Relaxed structures from a DFT study of these cases:
- an O vacancy with added NH near the interface of amorphous SiO2 on amorphous InGaZnO4 (model 2)
- an O vacancy near the interface of amorphous SiO2 on amorphous InGaZnO4 (model 2)

They can include metastable forms and reference structures, such as a clean host or a free molecule. Learned potentials proposed many of the starting structures, and made any amorphous part.

A periodic cell (Ga20HIn20NO149Si35Zn20, charge +2), relaxed in r2SCAN:
246
Lattice="11 0 0 0 11 0 0 0 26.7144" pbc="T T T"
In 0.003 9.008 0.021
In 8.416 5.787 0.076
Zn 9.032 1.15 0.221
O 7.004 1.455 0.166
O 3.547 9.012 0.154
Zn 10.757 3.5 0.603
O 7.259 3.953 0.557
O 6.716 6.893 0.739
Zn 5.888 0.145 0.904
O 6.8 9.466 0.886
O 9.746 10.522 0.962
Ga 2.566 10.472 1.07
Zn 2.69 7.517 1.222
O 9.753 7.78 1.266
Zn 2.406 2.525 1.686
O 3.976 6.191 1.697
O 4.239 0.041 1.772
O 9.593 2.396 1.833
O 1.46 9.144 1.806
O 1.065 4.052 2.005
O 1.629 0.823 2.112
O 9.099 5.323 2.101
In 8.508 9.203 2.219
Zn 10.744 6.536 2.309
Zn 10.592 0.683 2.396
In 7.93 3.446 2.578
In 5.751 6.615 2.579
O 3.502 3.253 3.046
O 1.509 6.793 2.959
In 2.86 5.199 3.178
O 6.641 2.021 3.384
O 7.487 7.634 3.443
Ga 4.596 10.256 3.434
O 8.994 10.776 3.522
Ga 1.667 8.558 3.61
O 6.802 5.062 3.69
O 3.577 8.737 3.69
O 6.395 10.191 3.744
In 0.092 3.545 3.756
Ga 8.532 5.995 3.831
Zn 4.861 2.383 4.042
Zn 1.973 0.757 4.117
O 0.264 1.605 4.307
Ga 7.43 0.652 4.353
O 9.209 4.065 4.411
O 4.496 6.233 4.414
O 10.092 6.767 4.426
O 3.87 0.604 4.48
O 0.958 9.98 4.602
Zn 10.149 0.091 5.118
O 1.591 4.596 5.097
Zn 6.895 8.676 5.064
Ga 5.784 5.159 5.375
Ga 3.771 7.695 5.418
O 1.853 7.76 5.545
O 8.656 1.304 5.618
O 4.625 3.638 5.662
In 0.305 6.284 6.048
O 5.049 9.005 5.96
Ga 2.82 3.589 6.144
O 8.296 9.495 6.124
O 6.764 6.733 6.196
O 6.171 0.926 6.264
In 9.082 3.229 6.378
Ga 1.139 9.44 6.426
In 4.277 0.093 6.517
O 2.546 1.766 6.464
O 7.079 4.22 6.478
O 0.013 10.914 6.933
O 4.125 6.602 6.984
O 9.636 5.311 7.145
Zn 7.867 0.299 7.217
Zn 6.147 2.641 7.237
O 10.975 2.984 7.264
O 2.706 9.845 7.307
Ga 0.932 1.426 7.352
Ga 7.838 5.747 7.361
Zn 5.632 7.789 7.456
O 10.9 8.304 7.459
Ga 9.064 8.729 7.551
O 2.732 4.089 7.962
O 8.094 2.192 8.052
O 1.283 6.197 8.053
Ga 3.147 5.946 8.34
Zn 0.634 4.355 8.478
O 8.266 7.333 8.531
O 4.408 0.616 8.648
O 8.464 10.052 8.761
Zn 3.31 2.386 8.853
O 5.413 3.006 9
O 1.501 1.448 9.126
Ga 0.874 7.816 9.095
O 5.496 8.7 9.076
O 7.432 5.008 9.187
In 3.627 9.715 9.19
O 2.752 7.724 9.592
Ga 8.499 2.665 9.716
Zn 10.101 10.368 9.734
Ga 5.76 4.569 9.849
O 4.331 5.738 9.8
Ga 8.88 6.045 9.882
O 0.767 9.515 10.033
O 10.577 6.881 10.09
O 9.581 4.176 10.245
In 7.193 8.78 10.239
O 9.679 1.258 10.313
N 0.088 3.942 10.388
Ga 0.409 2.037 10.454
In 5.221 1.296 10.597
O 3.562 2.63 10.821
H 10.925 6.684 11.026
O 7.292 2.233 11.067
Ga 3.821 7.132 11.126
O 3.692 10.68 11.111
O 8.09 6.898 11.332
O 6.381 10.565 11.27
O 8.977 9.513 11.385
In 8.222 0.433 11.83
O 5.683 4.553 11.795
O 5.514 7.78 11.805
In 1.732 10.277 11.795
Ga 3.732 4.037 11.886
O 0.823 1.193 12.002
Zn 0.111 4.625 12.234
O 3.121 5.799 12.252
O 2.941 8.475 12.329
O 0.05 6.502 12.515
In 9.574 7.989 12.649
In 4.81 9.648 12.623
Zn 6.896 3.169 12.799
In 6.68 6.21 12.82
O 5.497 1.956 13.125
Zn 1.61 7.383 13.207
O 2.69 3.574 13.358
O 0.357 9.096 13.356
O 8.014 4.472 13.629
O 10.51 3.53 13.679
O 8.542 0.686 13.778
In 1.224 2.036 13.842
O 2.083 10.939 13.891
O 8.15 7.204 14.001
O 5.386 10.6 14.291
In 3.25 5.235 14.429
O 5.173 6.275 14.413
Si 5.312 1.185 14.556
Si 9.268 4.036 14.636
Si 0.923 10.062 14.582
O 10.784 0.133 15.025
O 8.928 9.31 14.976
Si 9.159 10.919 15.033
O 1.995 6.734 15.105
O 3.887 1.639 15.207
Si 8.081 8.004 15.421
O 8.75 2.846 15.575
O 3.951 8.328 15.613
O 6.379 1.737 15.668
O 1.535 2.771 15.687
O 9.781 5.187 15.683
Si 5.205 7.311 15.704
O 6.517 8.223 15.735
O 1.409 9.174 15.831
Si 2.442 7.97 16.114
Si 3.03 2.569 16.184
O 3.795 4.111 16.212
O 8.532 0.412 16.422
Si 7.8 1.853 16.423
O 8.731 7.285 16.685
O 5.019 6.332 16.975
Si 9.366 5.852 17.122
Si 4.595 4.857 17.482
O 3.031 2.033 17.678
O 2.492 7.639 17.669
O 5.871 4.008 17.86
O 8.28 4.945 17.888
O 7.753 2.343 17.955
O 10.54 6.19 18.175
O 0.66 0.851 18.442
Si 7.336 3.797 18.517
O 3.577 4.913 18.698
Si 1.927 1.837 18.835
O 1.326 3.258 19.299
Si 2.533 7.983 19.264
O 9.833 9.813 19.275
O 2.946 9.517 19.522
Si 10.793 0.101 19.61
Si 10.812 6.582 19.745
O 1.085 7.567 19.816
O 2.838 1.148 19.981
O 7.306 3.841 20.119
O 3.614 7.097 20.056
Si 3.752 5.503 20.213
O 9.846 1.171 20.395
O 9.624 7.457 20.424
O 0.066 5.195 20.555
Si 9.237 9.021 20.612
Si 2.513 10.681 20.575
Si 1.202 4.043 20.712
O 0.915 10.586 20.673
O 5.218 5.249 20.765
O 7.646 9.084 20.964
O 2.599 4.792 21.081
Si 6.457 4.431 21.379
Si 9.341 0.608 21.842
O 0.939 2.895 21.818
O 9.775 9.995 21.852
O 7.721 0.555 21.959
O 3.157 10.583 22.021
O 7.343 5.433 22.248
Si 7.192 10.019 22.243
O 5.843 3.221 22.251
O 5.601 9.879 22.327
O 10.012 1.518 22.991
Si 4.376 10.626 23.055
Si 0.439 2.264 23.211
O 9.618 4.964 23.416
O 8.8 7.381 23.352
O 4.893 1.092 23.477
Si 8.253 5.854 23.516
Si 5.315 2.631 23.639
O 7.801 9.7 23.722
O 1.378 1.209 24.033
O 3.96 3.373 24.198
O 0.471 3.465 24.279
O 0.936 5.996 24.286
Si 8.857 8.644 24.365
O 3.855 9.894 24.388
Si 10.774 4.886 24.513
O 6.474 2.848 24.767
O 3.222 7.316 24.812
O 10.297 9.157 24.811
O 7.551 5.617 24.924
Si 2.055 6.352 25.397
O 5.588 8.304 25.433
Si 4.004 8.63 25.366
Si 1.218 1.244 25.658
Si 3.472 3.516 25.727
O 8.17 8.152 25.788
O 2.739 4.939 25.941
O 10.241 4.908 26.07
O 10.807 1.808 26.228
O 1.542 10.773 26.248
O 2.404 2.332 26.265
Si 6.382 2.918 26.386
Si 6.74 8.231 26.53
O 1.307 7.133 26.605
O 4.771 3.177 26.691

A periodic cell (Ga20HIn20NO149Si35Zn20, charge +3, net moment 1 μB), relaxed in r2SCAN:
246
Lattice="11 0 0 0 11 0 0 0 26.7144" pbc="T T T"
In 8.369 5.743 0.031
In 0.037 9.038 0.072
Zn 9.024 1.192 0.213
O 6.998 1.446 0.178
O 3.554 9.052 0.163
O 7.246 3.936 0.535
Zn 10.749 3.527 0.567
O 6.716 6.891 0.747
Zn 5.869 0.133 0.884
O 6.811 9.472 0.893
Ga 2.572 10.506 1.099
O 9.767 10.601 1.063
Zn 2.686 7.555 1.217
O 9.768 7.901 1.349
Zn 2.358 2.532 1.673
O 3.955 6.209 1.674
O 4.24 0.072 1.794
O 9.579 2.43 1.816
O 1.474 9.174 1.821
O 1.045 4.069 1.978
O 9.095 5.359 2.065
O 1.62 0.838 2.191
Zn 10.717 6.574 2.32
In 8.447 9.226 2.286
Zn 10.552 0.72 2.483
In 7.894 3.447 2.561
In 5.717 6.639 2.571
O 1.489 6.828 2.946
O 3.451 3.258 3.032
In 2.818 5.215 3.136
O 6.627 2.027 3.404
Ga 4.602 10.25 3.439
O 7.461 7.639 3.455
O 8.979 10.833 3.544
O 6.77 5.065 3.628
Ga 1.662 8.587 3.628
In 0.04 3.583 3.714
O 3.58 8.736 3.692
Ga 8.501 5.995 3.807
O 6.411 10.186 3.764
Zn 4.819 2.365 3.98
O 0.114 1.592 4.193
Zn 1.927 0.836 4.297
O 9.157 4.063 4.386
O 4.443 6.208 4.396
O 10.066 6.751 4.412
O 3.882 0.592 4.498
Ga 7.342 0.688 4.465
O 0.925 10.006 4.618
O 1.533 4.607 5.036
Zn 6.92 8.658 5.125
Zn 10.064 10.992 5.194
Ga 5.75 5.135 5.309
Ga 3.754 7.676 5.424
O 1.838 7.783 5.531
O 4.613 3.584 5.611
O 8.658 1.306 5.693
In 0.306 6.3 6.02
O 5.058 8.976 5.962
Ga 2.773 3.58 6.06
O 6.683 6.744 6.11
O 8.37 9.558 6.099
O 6.203 0.925 6.208
O 2.254 1.796 6.189
In 9.019 3.252 6.38
O 7.059 4.233 6.399
Ga 1.127 9.47 6.447
In 4.351 10.99 6.486
O 10.99 10.947 6.932
O 4.036 6.612 6.999
Zn 6.077 2.694 7.141
O 9.558 5.307 7.092
Zn 7.859 0.36 7.321
Ga 7.751 5.815 7.31
O 2.709 9.891 7.272
Ga 0.844 1.493 7.405
O 10.906 8.322 7.444
O 10.803 3 7.49
Zn 5.58 7.717 7.495
Ga 9.08 8.827 7.605
O 2.872 4.015 7.843
O 1.154 6.055 8.026
O 7.911 2.256 8.132
Ga 3.009 5.853 8.283
O 8.276 7.376 8.399
O 4.44 0.645 8.553
Zn 10.837 4.636 8.589
Zn 3.336 2.41 8.816
O 8.342 10.091 8.805
O 5.461 3.053 8.95
O 7.075 5.328 9.038
O 5.436 8.745 9.031
O 1.661 1.384 9.063
Ga 0.735 7.797 9.117
In 3.571 9.72 9.172
O 2.589 7.775 9.523
Ga 8.545 2.623 9.823
O 4.084 5.694 9.82
Ga 5.606 4.635 9.926
Ga 8.616 6.096 9.853
O 10.505 6.639 9.945
O 9.927 1.439 10.062
Zn 9.755 10.527 10.104
O 9.357 4.313 10.163
O 0.308 9.348 10.196
In 7.001 8.907 10.349
In 5.311 1.308 10.411
Ga 0.634 1.976 10.461
O 3.841 2.781 10.735
H 10.767 6.563 10.945
N 0.988 3.761 11.008
O 3.452 10.645 11.029
O 7.303 2.089 11.113
Ga 3.709 7.09 11.114
O 8.025 7.14 11.247
O 6.037 10.587 11.322
Ga 2.787 3.984 11.613
O 8.633 9.766 11.617
O 5.956 4.751 11.725
In 1.547 10.088 11.72
O 5.354 7.857 11.811
O 0.846 1.064 12.049
Zn 10.489 4.552 12.03
O 2.75 8.305 12.249
O 3.02 5.728 12.274
O 10.827 6.458 12.395
In 9.561 8.132 12.542
In 7.485 0.365 12.584
Zn 6.946 3.385 12.666
In 4.391 9.67 12.742
In 6.703 6.394 12.792
Zn 1.495 7.068 13.16
O 2.694 3.373 13.354
O 0.344 9.021 13.357
O 6.127 1.906 13.522
O 8.149 4.711 13.481
O 10.397 3.5 13.705
O 8.983 0.76 13.835
In 1.016 2.074 13.839
O 2.428 10.527 13.769
O 8.154 7.49 13.961
O 5.668 10.526 14.132
In 3.466 5.059 14.299
O 5.293 6.225 14.408
Si 1.159 9.885 14.518
Si 9.174 4.108 14.631
Si 5.592 1.027 14.791
O 0.162 0.093 14.979
O 2.131 6.527 15.032
Si 9.517 0.016 15.137
O 8.958 9.505 15.24
O 4.118 1.488 15.265
O 8.3 3.038 15.461
Si 8.141 8.133 15.463
O 4.011 8.22 15.588
O 1.648 2.54 15.671
O 9.792 5.123 15.746
Si 5.291 7.234 15.723
O 6.569 8.186 15.843
O 1.461 8.956 15.784
O 6.59 1.169 16.064
Si 2.51 7.764 16.059
Si 3.147 2.413 16.158
O 3.89 3.972 16.156
O 9.168 0.774 16.503
Si 7.98 1.866 16.531
O 8.863 7.324 16.63
O 5.087 6.207 16.951
Si 9.37 5.876 17.138
Si 4.65 4.734 17.451
O 2.541 7.483 17.626
O 3.109 1.95 17.679
O 5.911 3.867 17.871
O 8.192 5.082 17.899
O 7.987 2.43 18.032
O 10.544 6.142 18.203
O 0.708 0.785 18.428
Si 7.391 3.837 18.542
O 3.618 4.824 18.654
Si 1.979 1.768 18.82
Si 2.563 7.911 19.2
O 1.373 3.19 19.283
O 9.835 9.772 19.288
O 2.974 9.451 19.443
Si 10.829 0.045 19.593
Si 10.847 6.543 19.759
O 1.116 7.533 19.779
O 2.867 1.072 19.982
O 3.637 7.037 20.009
O 7.375 3.873 20.145
Si 3.787 5.447 20.157
O 9.91 1.129 20.395
O 9.678 7.42 20.475
Si 2.541 10.588 20.53
O 0.124 5.152 20.557
Si 9.275 8.983 20.64
O 0.944 10.488 20.64
Si 1.254 3.991 20.685
O 5.258 5.239 20.71
O 2.657 4.728 21.048
O 7.685 9.038 21.006
Si 6.494 4.469 21.371
Si 9.384 0.582 21.836
O 0.988 2.862 21.813
O 9.81 9.967 21.879
O 7.763 0.532 21.955
O 3.175 10.458 21.984
O 7.353 5.518 22.22
O 5.88 3.279 22.272
O 5.635 9.871 22.346
Si 7.224 10.005 22.253
O 10.039 1.506 22.988
Si 4.381 10.615 23.02
Si 0.461 2.257 23.199
O 4.843 1.119 23.373
O 9.611 4.959 23.399
O 8.881 7.393 23.404
Si 8.27 5.881 23.49
Si 5.298 2.637 23.609
O 7.808 9.698 23.753
O 1.393 1.21 24.048
O 3.952 3.379 24.2
O 0.479 3.471 24.264
O 0.93 6.015 24.288
Si 8.871 8.665 24.401
O 3.884 9.936 24.4
Si 10.777 4.891 24.487
O 6.447 2.798 24.763
O 3.212 7.354 24.831
O 7.523 5.624 24.88
O 10.277 9.247 24.896
Si 2.048 6.375 25.398
Si 4.009 8.665 25.369
O 5.591 8.318 25.453
Si 1.21 1.261 25.661
Si 3.462 3.533 25.723
O 8.186 8.127 25.814
O 2.735 4.959 25.94
O 10.222 4.922 26.043
O 10.791 1.821 26.222
O 2.384 2.356 26.281
O 1.528 10.805 26.295
Si 6.358 2.897 26.373
Si 6.748 8.229 26.539
O 1.294 7.153 26.612
O 4.756 3.178 26.695

A periodic cell (Ga20HIn20NO149Si35Zn20, charge +4), relaxed in r2SCAN:
246
Lattice="11 0 0 0 11 0 0 0 26.7144" pbc="T T T"
In 8.356 5.734 0.018
In 0.036 9.07 0.07
Zn 9.027 1.205 0.225
O 7.008 1.457 0.186
O 3.55 9.03 0.187
O 7.245 3.943 0.541
Zn 10.75 3.547 0.582
O 6.713 6.892 0.742
Zn 5.895 0.139 0.896
O 6.845 9.481 0.897
Ga 2.595 10.527 1.111
O 9.777 10.621 1.093
Zn 2.661 7.584 1.251
O 9.78 7.95 1.374
Zn 2.368 2.551 1.673
O 3.942 6.242 1.669
O 4.265 0.067 1.795
O 9.575 2.452 1.82
O 1.475 9.205 1.834
O 1.054 4.074 1.996
O 9.107 5.388 2.049
O 1.666 0.849 2.222
Zn 10.716 6.599 2.316
In 8.455 9.267 2.326
Zn 10.57 0.767 2.488
In 7.887 3.459 2.579
In 5.725 6.655 2.568
O 1.516 6.871 2.885
O 3.494 3.284 2.994
In 2.829 5.23 3.158
O 6.62 2.051 3.436
O 7.476 7.658 3.452
Ga 4.618 10.274 3.458
O 6.769 5.088 3.622
O 8.988 10.886 3.581
In 0.04 3.62 3.744
Ga 1.65 8.62 3.655
O 3.567 8.776 3.689
Ga 8.51 6.005 3.809
O 6.43 10.216 3.766
Zn 4.817 2.402 4.027
O 0.143 1.625 4.205
Zn 1.947 0.879 4.326
O 9.144 4.079 4.378
O 4.448 6.247 4.371
O 10.111 6.755 4.351
O 3.898 0.618 4.516
Ga 7.344 0.724 4.507
O 0.898 10.043 4.63
O 1.543 4.653 5.017
Zn 6.934 8.68 5.122
Zn 10.063 0.015 5.202
Ga 5.739 5.168 5.32
Ga 3.756 7.716 5.409
O 1.825 7.801 5.502
O 4.562 3.649 5.614
O 8.692 1.347 5.726
O 5.064 9.02 5.942
Ga 2.745 3.642 6.093
In 0.24 6.324 6.069
O 6.686 6.777 6.086
O 8.396 9.576 6.076
O 6.235 0.968 6.237
O 2.29 1.831 6.193
In 9.062 3.33 6.441
O 7.034 4.249 6.389
In 4.372 0.023 6.516
Ga 1.12 9.475 6.457
O 10.989 10.979 6.918
O 9.522 5.374 6.991
O 4.075 6.631 6.952
Zn 6.141 2.726 7.233
Ga 7.753 5.849 7.296
O 2.708 9.9 7.26
Zn 7.903 0.421 7.374
Ga 0.86 1.512 7.387
O 10.916 3.081 7.42
O 10.879 8.342 7.425
Zn 5.609 7.759 7.475
Ga 9.048 8.832 7.608
O 2.745 4.091 7.896
O 1.191 6.14 7.992
O 7.967 2.319 8.145
Ga 3.05 6.016 8.303
O 8.232 7.396 8.414
O 4.426 0.644 8.569
Zn 0.653 4.365 8.735
Zn 3.352 2.454 8.823
O 8.342 10.114 8.793
O 5.366 3.063 8.967
O 7.126 5.265 9.008
O 5.43 8.758 9.021
O 1.659 1.418 9.053
Ga 0.706 7.79 9.11
In 3.561 9.715 9.175
O 2.59 7.76 9.489
O 4.166 5.765 9.782
Ga 8.51 2.626 9.884
Ga 5.63 4.639 9.923
Ga 8.647 6.039 9.859
O 10.477 6.649 9.943
O 9.903 1.435 10.053
Zn 9.745 10.519 10.118
O 0.331 9.369 10.152
In 6.989 8.867 10.359
In 5.205 1.278 10.501
Ga 0.601 1.984 10.477
O 9.132 4.287 10.493
O 3.733 2.793 10.748
N 0.928 3.848 10.65
H 10.767 6.536 10.924
O 3.449 10.651 11.032
O 7.23 2.021 11.104
Ga 3.733 7.061 11.131
O 8.011 7.111 11.233
O 6.009 10.536 11.34
Ga 2.588 3.974 11.581
O 8.633 9.732 11.605
O 5.947 4.721 11.721
In 1.54 10.08 11.716
O 5.36 7.829 11.829
O 0.827 1.046 12.039
Zn 10.451 4.494 11.954
O 2.972 5.699 12.234
O 2.749 8.288 12.221
O 10.836 6.396 12.388
In 9.559 8.075 12.517
In 7.463 0.32 12.587
Zn 6.956 3.352 12.646
In 6.716 6.348 12.792
In 4.387 9.634 12.758
Zn 1.489 7.039 13.145
O 2.608 3.363 13.325
O 0.338 8.988 13.331
O 6.105 1.885 13.511
O 8.113 4.671 13.523
O 10.399 3.488 13.667
O 8.965 0.725 13.833
In 0.971 2.03 13.844
O 2.417 10.496 13.76
O 8.17 7.438 13.949
O 5.663 10.506 14.139
In 3.458 5.022 14.255
O 5.271 6.193 14.384
Si 1.145 9.848 14.503
Si 9.185 4.081 14.626
Si 5.585 1.011 14.788
O 0.15 0.063 14.962
O 2.135 6.495 15.014
Si 9.502 10.971 15.13
O 8.965 9.455 15.221
O 4.104 1.465 15.255
Si 8.141 8.088 15.447
O 8.362 2.984 15.469
O 4.004 8.199 15.567
O 1.644 2.533 15.659
O 9.809 5.098 15.737
Si 5.281 7.206 15.695
O 6.563 8.153 15.802
O 1.444 8.917 15.767
Si 2.505 7.734 16.041
O 6.582 1.165 16.056
Si 3.147 2.4 16.148
O 3.886 3.951 16.137
O 9.15 0.705 16.508
Si 7.987 1.825 16.532
O 8.842 7.285 16.63
O 5.084 6.188 16.933
Si 9.372 5.843 17.128
Si 4.654 4.713 17.43
O 2.537 7.471 17.613
O 3.087 1.932 17.668
O 5.914 3.843 17.847
O 8.207 5.035 17.894
O 7.983 2.387 18.034
O 10.542 6.125 18.198
O 0.695 0.773 18.426
Si 7.389 3.799 18.529
O 3.625 4.801 18.64
Si 1.966 1.758 18.815
Si 2.555 7.895 19.186
O 1.359 3.176 19.283
O 9.823 9.766 19.29
O 2.957 9.437 19.449
Si 10.813 0.041 19.587
Si 10.842 6.53 19.75
O 1.107 7.526 19.77
O 2.855 1.059 19.977
O 3.63 7.021 19.992
O 7.36 3.837 20.133
Si 3.788 5.432 20.138
O 9.897 1.123 20.397
O 9.672 7.408 20.472
Si 2.535 10.575 20.533
O 0.121 5.145 20.56
Si 9.27 8.968 20.634
O 0.93 10.491 20.646
Si 1.252 3.985 20.682
O 5.256 5.231 20.704
O 2.659 4.715 21.035
O 7.685 9.034 21.026
Si 6.488 4.449 21.353
Si 9.385 0.58 21.843
O 0.989 2.86 21.819
O 9.813 9.957 21.879
O 7.765 0.524 21.977
O 3.17 10.455 21.99
O 7.365 5.497 22.193
O 5.875 3.273 22.276
Si 7.217 10.001 22.269
O 5.63 9.87 22.377
O 10.047 1.495 22.995
Si 4.367 10.617 23.036
Si 0.467 2.255 23.203
O 4.829 1.12 23.394
O 9.619 4.957 23.399
O 8.874 7.385 23.396
Si 8.272 5.867 23.46
Si 5.291 2.64 23.614
O 7.815 9.687 23.765
O 1.397 1.21 24.061
O 3.95 3.39 24.209
O 0.478 3.466 24.274
O 0.933 6.017 24.302
Si 8.88 8.65 24.402
O 3.866 9.934 24.418
Si 10.783 4.89 24.492
O 6.444 2.802 24.769
O 3.227 7.344 24.85
O 7.515 5.612 24.853
O 10.29 9.229 24.885
Si 2.049 6.38 25.413
Si 4.014 8.66 25.38
O 5.603 8.349 25.468
Si 1.217 1.272 25.672
Si 3.466 3.543 25.732
O 8.199 8.1 25.815
O 10.215 4.925 26.044
O 2.728 4.963 25.961
O 10.8 1.827 26.245
O 2.389 2.363 26.294
O 1.538 10.817 26.316
Si 6.358 2.902 26.378
Si 6.765 8.239 26.548
O 1.293 7.175 26.618
O 4.758 3.187 26.703

A periodic cell (Ga20HIn20NO149Si35Zn20), relaxed in r2SCAN:
246
Lattice="11 0 0 0 11 0 0 0 26.7144" pbc="T T T"
In 8.404 5.789 0.09
In 10.997 9.039 0.063
O 3.529 9.053 0.14
Zn 9.03 1.169 0.245
O 6.996 1.453 0.158
O 7.254 3.953 0.531
Zn 10.735 3.522 0.612
O 6.708 6.913 0.727
O 6.811 9.491 0.902
Zn 5.908 0.177 0.989
O 9.75 10.554 1.001
Ga 2.554 10.514 1.099
Zn 2.671 7.558 1.23
O 9.734 7.82 1.286
Zn 2.368 2.544 1.725
O 3.97 6.241 1.673
O 4.236 0.051 1.785
O 9.553 2.418 1.798
O 1.448 9.171 1.804
O 1.034 4.066 2.006
O 1.63 0.844 2.145
O 9.084 5.335 2.086
Zn 10.71 6.574 2.348
In 8.498 9.246 2.275
Zn 10.57 0.729 2.454
In 7.902 3.452 2.592
In 5.731 6.669 2.579
O 3.557 3.33 2.943
O 1.5 6.829 2.927
In 2.85 5.24 3.174
O 6.61 2.018 3.365
O 7.48 7.66 3.44
Ga 4.579 10.274 3.459
O 6.76 5.085 3.637
Ga 1.64 8.583 3.627
O 8.942 10.838 3.559
O 3.548 8.765 3.685
In 0.056 3.604 3.776
Ga 8.5 5.994 3.837
O 6.38 10.215 3.754
Zn 4.829 2.417 4.021
Zn 1.928 0.811 4.228
O 0.19 1.641 4.254
O 9.157 4.083 4.402
O 4.451 6.273 4.39
O 10.082 6.769 4.387
O 3.861 0.643 4.47
Ga 7.364 0.703 4.458
O 0.924 10.014 4.595
O 1.556 4.622 5.058
Zn 6.903 8.713 5.099
Zn 10.083 0.133 5.159
Ga 5.73 5.174 5.332
Ga 3.737 7.735 5.426
O 1.81 7.783 5.526
O 4.555 3.668 5.597
O 8.645 1.4 5.672
O 5.024 9.048 5.952
Ga 2.76 3.603 6.131
In 0.24 6.302 6.077
O 6.691 6.796 6.08
O 8.293 9.607 6.137
O 6.176 0.984 6.216
O 2.411 1.779 6.327
O 7.036 4.266 6.392
Ga 1.093 9.477 6.43
In 4.282 0.113 6.496
In 9.081 3.303 6.466
O 10.983 10.963 6.915
O 9.527 5.355 7.029
O 4.073 6.647 6.97
Zn 6.166 2.722 7.23
Zn 7.864 0.424 7.305
Ga 7.754 5.855 7.286
O 2.682 9.888 7.254
Ga 0.896 1.459 7.417
O 10.975 3.055 7.415
O 10.859 8.345 7.44
Zn 5.616 7.79 7.455
Ga 9.034 8.859 7.608
O 2.755 4.101 7.922
O 1.185 6.146 8.016
O 8.042 2.305 8.146
Ga 3.045 6.001 8.299
O 8.239 7.414 8.417
O 4.438 0.607 8.579
Zn 0.69 4.329 8.751
O 8.327 10.13 8.823
Zn 3.313 2.445 8.88
O 5.381 3.059 8.95
O 7.074 5.332 8.992
O 1.648 1.321 9.104
Ga 0.683 7.777 9.109
O 5.404 8.701 9.056
In 3.56 9.724 9.15
O 2.565 7.78 9.521
O 4.144 5.768 9.79
Ga 8.54 2.653 9.868
Ga 5.606 4.626 9.882
Ga 8.609 6.034 9.857
O 10.448 6.637 9.951
O 9.916 1.462 10.141
Zn 9.752 10.56 10.101
O 0.254 9.309 10.23
In 7.016 8.923 10.301
In 5.264 1.35 10.414
Ga 0.641 1.999 10.502
O 9.034 4.315 10.552
N 0.944 3.855 10.676
O 3.726 2.695 10.839
H 10.74 6.521 10.918
O 3.413 10.601 11.029
O 7.265 2.037 11.115
Ga 3.709 7.084 11.115
O 7.993 7.154 11.22
O 6 10.579 11.314
Ga 2.614 3.936 11.561
O 8.625 9.774 11.619
O 5.928 4.753 11.7
In 1.52 10.081 11.716
Zn 10.51 4.487 11.902
O 5.329 7.849 11.852
O 0.82 1.046 12.085
O 2.976 5.702 12.219
O 2.724 8.283 12.257
O 10.8 6.412 12.426
In 7.474 0.363 12.548
In 9.562 8.102 12.461
Zn 6.959 3.392 12.589
In 4.385 9.668 12.707
In 6.699 6.385 12.755
Zn 1.473 7.025 13.105
O 2.543 3.426 13.36
O 0.307 9.021 13.356
O 6.162 1.926 13.544
O 8.023 4.71 13.599
O 10.327 3.494 13.669
In 0.948 2.093 13.846
O 2.418 10.498 13.792
O 8.919 0.711 13.89
O 8.156 7.497 13.934
O 5.636 10.531 14.132
In 3.458 5.056 14.207
O 5.268 6.218 14.39
Si 1.133 9.867 14.509
Si 9.137 4.096 14.625
Si 5.594 1.032 14.772
O 0.137 0.067 15.006
O 2.129 6.504 15.019
O 4.117 1.513 15.237
Si 9.497 10.973 15.168
O 8.969 9.459 15.321
Si 8.124 8.099 15.44
O 8.34 3.011 15.523
O 3.993 8.219 15.595
O 1.615 2.481 15.701
O 9.802 5.096 15.745
Si 5.27 7.227 15.69
O 6.548 8.179 15.811
O 1.429 8.93 15.784
Si 2.488 7.745 16.027
O 6.566 1.155 16.078
Si 3.133 2.42 16.124
O 3.865 3.985 16.131
O 9.145 0.724 16.546
Si 7.967 1.826 16.545
O 8.782 7.259 16.633
O 5.087 6.212 16.94
Si 9.367 5.842 17.123
Si 4.647 4.731 17.409
O 2.522 7.462 17.605
O 3.143 1.97 17.66
O 5.919 3.877 17.835
O 8.246 5.02 17.941
O 7.942 2.373 18.061
O 10.552 6.162 18.174
O 0.736 0.785 18.398
Si 7.381 3.8 18.541
O 3.643 4.81 18.645
Si 2.005 1.773 18.783
Si 2.567 7.902 19.167
O 1.385 3.185 19.264
O 9.859 9.773 19.255
O 2.981 9.444 19.411
Si 10.851 0.048 19.557
Si 10.853 6.543 19.73
O 1.129 7.525 19.777
O 2.889 1.07 19.947
O 3.65 7.037 19.977
O 7.336 3.85 20.145
Si 3.797 5.447 20.138
O 9.934 1.137 20.354
O 9.688 7.427 20.447
O 0.12 5.144 20.522
Si 2.562 10.588 20.497
Si 9.29 8.992 20.609
O 0.965 10.492 20.609
Si 1.256 3.989 20.665
O 5.252 5.251 20.737
O 2.652 4.742 21.022
O 7.7 9.055 20.97
Si 6.477 4.447 21.386
Si 9.4 0.595 21.796
O 0.998 2.86 21.792
O 9.829 9.983 21.835
O 7.777 0.546 21.892
O 3.208 10.461 21.942
Si 7.247 10.021 22.227
O 5.846 3.247 22.257
O 7.344 5.465 22.256
O 5.657 9.88 22.322
O 10.044 1.521 22.946
Si 4.394 10.604 23.009
Si 0.468 2.266 23.191
O 4.854 1.103 23.383
O 9.629 4.997 23.399
O 8.808 7.41 23.36
Si 8.264 5.882 23.52
Si 5.295 2.628 23.623
O 7.855 9.745 23.712
O 1.389 1.217 24.034
O 3.946 3.369 24.192
O 0.478 3.486 24.233
O 0.951 6.011 24.277
Si 8.878 8.67 24.381
O 3.867 9.903 24.354
Si 10.785 4.903 24.5
O 6.456 2.813 24.752
O 3.235 7.339 24.811
O 10.319 9.169 24.833
O 7.561 5.634 24.922
Si 2.062 6.377 25.397
O 5.594 8.353 25.443
Si 4.006 8.662 25.368
Si 1.211 1.268 25.662
Si 3.465 3.527 25.727
O 8.168 8.187 25.786
O 2.749 4.959 25.925
O 10.239 4.918 26.047
O 10.792 1.837 26.198
O 2.388 2.359 26.257
O 1.537 10.806 26.262
Si 6.377 2.912 26.376
Si 6.746 8.264 26.543
O 1.306 7.157 26.591
O 4.769 3.184 26.672
